Relaxed structures: Amm2 BaTiO3(100) on Fm-3m SnF3(100)

5 cells of BaTiO3(100) on 2 of SnF3(100), with [01-3] along [001]; the film is strained by −3.1% and −3.4% in the plane and +5.1% along its normal. The learned potential PET-MAD placed the film on the substrate, for up to three pairs of terminations. DFT then relaxed up to 6 Å on each side of the interface, with the rest of the substrate held and the rest of the film rigid, and the same atoms of each slab alone.

The strained slab of Amm2 BaTiO3(100) alone (25 Ba, 75 O and 25 Ti atoms), relaxed in r2SCAN+rVV10:
125
Lattice="6.1395 6.1395 0 -6.1395 6.1395 0 0 0 32" pbc="T T F"
O 0.808 1.286 6.675
O -0.419 3.741 6.675
O -4.103 4.969 6.674
O 2.036 4.969 6.675
O -1.648 6.197 6.675
O 4.492 6.197 6.675
O 0.808 7.425 6.675
O -2.876 8.653 6.674
O 3.264 8.653 6.675
O -0.42 9.881 6.675
Ti 1.421 3.129 6.85
Ti -2.263 4.358 6.85
Ti 2.649 6.813 6.85
Ti 0.193 11.725 6.85
Ti -1.035 8.041 6.85
O 1.422 3.128 8.691
O -2.262 4.356 8.691
O 2.65 6.812 8.691
O -1.034 8.04 8.691
O 0.194 11.724 8.691
Ba -1.033 1.902 8.773
Ba 3.878 4.357 8.773
Ba 0.195 5.585 8.774
Ba -3.489 6.813 8.774
Ba 1.423 9.269 8.773
O 0.806 1.283 10.813
O -0.422 3.739 10.812
O -4.106 4.967 10.812
O 2.034 4.967 10.813
O -1.649 6.195 10.813
O 4.489 6.195 10.812
O 0.806 7.423 10.812
O -2.878 8.651 10.812
O 3.262 8.651 10.813
O -0.422 9.879 10.813
Ti 1.426 3.135 10.937
Ti -2.258 4.363 10.937
Ti 2.654 6.819 10.937
Ti -1.03 8.047 10.937
Ti 0.198 11.73 10.937
O 1.415 3.125 12.799
O -2.268 4.353 12.799
O 2.643 6.809 12.799
O -1.04 8.037 12.799
O 0.187 11.721 12.799
Ba -1.024 1.909 12.974
Ba 3.888 4.365 12.974
Ba 0.204 5.593 12.974
Ba -3.48 6.821 12.974
Ba 1.432 9.277 12.974
O 0.79 1.262 14.954
O -0.449 3.72 14.955
O -4.132 4.948 14.955
O 2.018 4.946 14.954
O -1.666 6.174 14.954
O 4.463 6.176 14.955
O 0.779 7.404 14.955
O -2.904 8.632 14.955
O 3.245 8.63 14.954
O -0.438 9.857 14.954
Ti 1.457 3.159 15.142
Ti -2.227 4.387 15.142
Ti 2.685 6.843 15.142
Ti -0.999 8.07 15.142
Ti 0.229 11.754 15.142
O 1.415 3.125 16.973
O -2.268 4.353 16.973
O 2.643 6.809 16.973
O -1.04 8.037 16.973
O 0.187 11.721 16.973
Ba -1.024 1.909 17.148
Ba 3.888 4.365 17.148
Ba 0.204 5.593 17.148
Ba -3.48 6.821 17.148
Ba 1.432 9.277 17.148
O 0.79 1.262 19.128
O -0.449 3.72 19.129
O -4.132 4.948 19.129
O 2.018 4.946 19.128
O -1.666 6.174 19.128
O 4.463 6.176 19.129
O 0.779 7.404 19.129
O -2.904 8.632 19.129
O 3.245 8.63 19.128
O -0.438 9.857 19.128
Ti 1.457 3.159 19.316
Ti -2.227 4.387 19.316
Ti 2.685 6.843 19.316
Ti -0.999 8.07 19.316
Ti 0.229 11.754 19.316
Ba -1.024 1.912 21.235
O 1.424 3.132 21.197
O -2.26 4.36 21.197
Ba 3.887 4.367 21.235
Ba 0.203 5.595 21.235
Ba -3.48 6.823 21.235
O 2.652 6.816 21.197
O -1.032 8.044 21.197
Ba 1.431 9.279 21.235
O 0.196 11.728 21.197
O 0.814 1.293 23.306
O -0.415 3.747 23.307
O -4.099 4.975 23.307
O 2.042 4.977 23.306
O -1.641 6.205 23.306
O 4.497 6.202 23.307
O 0.813 7.43 23.307
O -2.871 8.658 23.307
O 3.27 8.661 23.306
O -0.413 9.889 23.306
Ti 1.421 3.135 23.372
Ti -2.263 4.363 23.372
Ti 2.649 6.819 23.372
Ti -1.035 8.047 23.372
Ti 0.193 11.73 23.372
Ba -1.031 1.909 25.271
O 1.425 3.134 25.263
O -2.258 4.362 25.263
Ba 3.88 4.365 25.271
Ba 0.197 5.593 25.271
Ba -3.487 6.821 25.271
O 2.653 6.818 25.263
O -1.03 8.045 25.263
Ba 1.425 9.277 25.271
O 0.198 11.729 25.263

The interface (25 Ba, 60 F, 75 O, 20 Sn and 25 Ti atoms), relaxed in r2SCAN+rVV10:
205
Lattice="6.1395 6.1395 0 -6.1395 6.1395 0 0 0 56" pbc="T T F"
F -0.054 0.199 7.239
F -0.054 6.338 7.239
F -1.433 4.386 8.895
F 1.417 4.397 8.859
Sn -3.058 8.767 8.921
Sn 3.081 8.767 8.921
F -1.433 10.525 8.895
F 1.417 10.536 8.859
Sn -0.009 5.793 9.068
Sn -0.009 11.933 9.068
F -4.74 7.168 9.53
F 1.4 7.168 9.53
F -1.421 7.159 9.568
F 4.718 7.159 9.568
F 0.011 5.295 10.99
F 0.011 11.434 10.99
F -3.071 9.187 11.064
F 3.069 9.187 11.064
Sn 0 0 13.093
F -1.668 1.667 13.093
F 1.668 1.667 13.093
Sn -3.07 3.07 13.093
Sn 3.07 3.07 13.093
F -4.472 4.472 13.093
F -1.667 4.472 13.093
F 1.667 4.472 13.093
F 4.472 4.472 13.093
Sn 0 6.14 13.093
F -1.667 7.807 13.093
F 1.667 7.807 13.093
F -3.07 3.07 15.076
F 3.07 3.07 15.076
F 0 0 15.452
F 0 6.14 15.452
Sn 0 0 17.435
F -1.402 1.402 17.435
F 1.402 1.402 17.435
Sn -3.07 3.07 17.435
Sn 3.07 3.07 17.435
F -4.737 4.737 17.435
F -1.402 4.737 17.435
F 1.402 4.737 17.435
F 4.737 4.737 17.435
Sn 0 6.14 17.435
F -1.402 7.542 17.435
F 1.402 7.542 17.435
F 0 0 19.418
F 0 6.14 19.418
F -3.07 3.07 19.793
F 3.07 3.07 19.793
Sn 0 0 21.776
F -1.667 1.667 21.776
F 1.667 1.667 21.776
Sn -3.07 3.07 21.776
Sn 3.07 3.07 21.776
F -4.472 4.472 21.776
F -1.667 4.472 21.776
F 1.667 4.472 21.776
F 4.472 4.472 21.776
Sn 0 6.14 21.776
F -1.667 7.807 21.776
F 1.667 7.807 21.776
F -3.104 3.123 23.79
F 3.11 3.11 23.822
F 1.165 5.952 23.809
F -5.514 5.803 24.112
F -1.223 1.501 24.788
F -0.755 7.431 25.119
F -0.74 4.565 25.288
Sn 0.542 6.055 25.66
F 1.415 1.73 25.802
F 4.732 5.007 25.836
Sn 0.025 0.271 25.886
Sn -2.467 2.862 25.893
F 2.053 7.388 25.91
Sn -2.771 9.157 25.955
F 1.92 4.599 26.062
F -4.93 5.29 26.898
F -0.943 1.291 27.275
F 0.045 6.145 27.503
Ba -0.995 2.209 30.226
O 1.467 3.433 30.23
O -2.248 4.655 30.245
Ba 0.218 5.902 30.235
Ba -3.465 7.113 30.245
O 2.683 7.146 30.247
O -1.027 8.379 30.242
Ba 1.434 9.593 30.229
Ba 3.9 4.689 30.254
O 0.216 12.038 30.257
O 0.837 1.603 32.199
Ti 1.45 3.446 32.228
O -0.393 4.055 32.195
Ti -2.234 4.668 32.219
O -4.079 5.285 32.202
O 2.065 5.288 32.195
O -1.627 6.515 32.193
O 4.517 6.519 32.204
Ti 2.675 7.138 32.217
O 0.83 7.748 32.195
Ti -1.011 8.359 32.222
O -2.852 8.972 32.207
O 3.287 8.972 32.209
O -0.398 10.201 32.205
Ti 0.221 12.042 32.229
O 1.444 3.446 34.216
O -2.236 4.673 34.223
O 2.669 7.129 34.225
O -1.012 8.356 34.222
O 0.217 12.042 34.228
Ba -1.006 2.22 34.301
Ba 3.906 4.679 34.302
Ba 0.223 5.906 34.298
Ba -3.459 7.13 34.302
Ba 1.451 9.588 34.302
O 0.82 1.584 36.289
O -0.418 4.042 36.29
O -4.102 5.27 36.29
O 2.048 5.268 36.289
O -1.636 6.496 36.289
O 4.494 6.498 36.29
O 0.81 7.726 36.29
O -2.874 8.954 36.29
O 3.276 8.952 36.289
O -0.408 10.18 36.289
Ti 1.488 3.481 36.477
Ti -2.196 4.709 36.477
Ti -5.88 5.937 36.477
Ti 2.716 7.165 36.477
Ti -0.968 8.393 36.477
O 1.446 3.447 38.308
O -2.238 4.675 38.308
O 2.674 7.131 38.308
O -1.01 8.359 38.308
O 0.218 12.043 38.308
Ba -0.993 2.231 38.483
Ba 3.918 4.687 38.483
Ba 0.234 5.915 38.483
Ba -3.449 7.143 38.483
Ba 1.462 9.599 38.483
O 0.82 1.584 40.463
O -0.418 4.042 40.464
O -4.102 5.27 40.464
O 2.048 5.268 40.463
O -1.636 6.496 40.463
O 4.494 6.498 40.464
O 0.81 7.726 40.464
O -2.874 8.954 40.464
O 3.276 8.952 40.463
O -0.408 10.18 40.463
Ti 1.488 3.481 40.651
Ti -2.196 4.709 40.651
Ti -5.88 5.937 40.651
Ti 2.716 7.165 40.651
Ti -0.968 8.393 40.651
O 1.446 3.447 42.482
O -2.238 4.675 42.482
O 2.674 7.131 42.482
O -1.01 8.359 42.482
O 0.218 12.043 42.482
Ba -0.993 2.231 42.657
Ba 3.918 4.687 42.657
Ba 0.234 5.915 42.657
Ba -3.449 7.143 42.657
Ba 1.462 9.599 42.657
O 0.845 1.612 44.615
O -2.839 2.84 44.615
O -0.385 4.067 44.614
O -4.068 5.295 44.614
O 2.073 5.295 44.615
O -1.611 6.523 44.615
O 4.527 6.523 44.614
O 0.843 7.751 44.614
O -2.84 8.979 44.614
O -0.383 10.207 44.615
Ti 1.45 3.454 44.692
Ti -2.234 4.682 44.692
Ti 2.678 7.138 44.692
Ti -1.006 8.365 44.692
Ti 0.222 12.049 44.692
Ba -0.996 2.231 46.722
O 1.449 3.451 46.654
O -2.235 4.679 46.654
Ba 3.916 4.687 46.722
Ba 0.232 5.915 46.722
Ba -3.452 7.143 46.722
O 2.677 7.135 46.654
O -1.007 8.363 46.654
Ba 1.46 9.599 46.722
O 0.221 12.046 46.654
Ti 1.52 3.492 48.593
Ti -2.163 4.72 48.593
Ti -5.847 5.948 48.593
Ti 2.748 7.176 48.593
Ti -0.936 8.404 48.593
O 0.783 1.57 48.707
O -0.452 4.041 48.703
O -4.135 5.269 48.703
O 2.011 5.254 48.707
O -1.673 6.482 48.707
O 4.46 6.497 48.703
O 0.776 7.725 48.703
O 3.239 8.938 48.707
O -2.908 8.953 48.703
O -0.445 10.166 48.707

The strained slab of Amm2 BaTiO3(100) alone (25 Ba, 75 O and 25 Ti atoms), relaxed in r2SCAN+rVV10:
125
Lattice="6.1395 6.1395 0 -6.1395 6.1395 0 0 0 32" pbc="T T F"
Ba -1.002 2.222 6.773
O 1.454 3.45 6.761
O -2.229 4.678 6.761
Ba 3.91 4.677 6.773
Ba 0.226 5.905 6.773
Ba -3.458 7.133 6.773
O 2.682 7.133 6.761
O -1.001 8.361 6.761
Ba 1.454 9.589 6.773
O 0.226 12.045 6.761
O 0.841 1.608 8.717
Ti 1.454 3.45 8.75
O -0.387 4.064 8.717
O -4.071 5.292 8.717
O 2.069 5.292 8.717
O -1.615 6.519 8.717
O 4.524 6.519 8.717
O 0.841 7.747 8.717
O -2.843 8.975 8.717
O 3.297 8.975 8.717
O -0.387 10.203 8.717
Ti -2.229 4.678 8.75
Ti 2.682 7.134 8.75
Ti -1.001 8.362 8.75
Ti 0.226 12.046 8.75
O 1.452 3.449 10.737
O -2.232 4.677 10.737
O 2.68 7.133 10.737
O -1.004 8.361 10.737
O 0.224 12.044 10.737
Ba -0.998 2.224 10.82
Ba 3.914 4.68 10.82
Ba 0.23 5.908 10.82
Ba -3.454 7.136 10.82
Ba 1.458 9.592 10.82
O 0.828 1.588 12.805
O -0.41 4.046 12.806
O -4.094 5.274 12.806
O 2.056 5.272 12.805
O -1.628 6.5 12.805
O 4.501 6.502 12.806
O 0.818 7.73 12.806
O -2.866 8.958 12.806
O 3.284 8.955 12.805
O -0.4 10.183 12.805
Ti 1.495 3.485 12.993
Ti -2.188 4.713 12.993
Ti -5.872 5.941 12.993
Ti 2.723 7.168 12.993
Ti -0.961 8.396 12.993
O 1.454 3.451 14.824
O -2.23 4.679 14.824
O 2.682 7.135 14.824
O -1.002 8.363 14.824
O 0.226 12.046 14.824
Ba -0.986 2.235 14.999
Ba 3.926 4.691 14.999
Ba 0.242 5.919 14.999
Ba -3.442 7.147 14.999
Ba 1.47 9.602 14.999
O 0.828 1.588 16.979
O -0.41 4.046 16.98
O -4.094 5.274 16.98
O 2.056 5.272 16.979
O -1.628 6.5 16.979
O 4.501 6.502 16.98
O 0.818 7.73 16.98
O -2.866 8.958 16.98
O 3.284 8.955 16.979
O -0.4 10.183 16.979
Ti 1.495 3.485 17.167
Ti -2.188 4.713 17.167
Ti -5.872 5.941 17.167
Ti 2.723 7.168 17.167
Ti -0.961 8.396 17.167
O 1.454 3.451 18.998
O -2.23 4.679 18.998
O 2.682 7.135 18.998
O -1.002 8.363 18.998
O 0.226 12.046 18.998
Ba -0.986 2.235 19.173
Ba 3.926 4.691 19.173
Ba 0.242 5.919 19.173
Ba -3.442 7.147 19.173
Ba 1.47 9.602 19.173
O 0.852 1.616 21.13
O -2.831 2.843 21.13
O -0.377 4.071 21.13
O -4.061 5.299 21.13
O 2.08 5.299 21.13
O -1.603 6.527 21.13
O 4.535 6.527 21.13
O 0.851 7.755 21.13
O -2.833 8.983 21.13
O -0.376 10.211 21.13
Ti 1.457 3.458 21.208
Ti -2.226 4.685 21.208
Ti -5.91 5.913 21.208
Ti 2.685 7.141 21.208
Ti -0.998 8.369 21.208
Ba -0.988 2.235 23.238
O 1.457 3.455 23.169
O -2.227 4.683 23.169
Ba 3.923 4.691 23.238
O -5.911 5.91 23.169
Ba 0.24 5.919 23.238
Ba -3.444 7.147 23.238
O 2.685 7.138 23.169
O -0.999 8.366 23.169
Ba 1.468 9.602 23.238
Ti 1.528 3.496 25.109
Ti -2.156 4.724 25.109
Ti -5.84 5.952 25.109
Ti 2.756 7.18 25.109
Ti -0.928 8.408 25.109
O 0.791 1.574 25.222
O -0.444 4.045 25.219
O -4.128 5.273 25.219
O 2.019 5.258 25.222
O -1.665 6.486 25.222
O 4.468 6.501 25.219
O 0.784 7.729 25.219
O 3.247 8.941 25.222
O -2.9 8.957 25.219
O -0.437 10.169 25.222
